Relaxed surfaces of NaNb2O5 (Cmc21)

Miller indices refer to the conventional cell with roughly a = 3.9 Å, b = 26.2 Å, c = 4.1 Å. A slab's termination, or an adsorbate's site, needn't be the most stable one. Unless it was free, the lattice is the bulk crystal's, which may come from another functional.

A (010) slab (2 Na, 4 Nb and 10 O atoms), relaxed in r2SCAN:
16
Lattice="3.8591 0 0 0 4.092 0 0 0 25.7743" pbc="T T F"
O 0 3.086 7.416
Na 1.93 1.477 7.569
O 0 1.099 9.205
Nb 0 3.361 9.199
O 1.93 3.099 9.652
O 0 3.049 11.469
O 1.93 0.984 11.854
Nb 1.93 3.028 11.906
Nb 1.93 0.982 13.868
O 1.93 3.03 13.92
O 0 1.003 14.305
O 1.93 1.053 16.122
Nb 0 1.315 16.575
O 0 3.145 16.569
Na 1.93 3.523 18.206
O 0 1.04 18.358
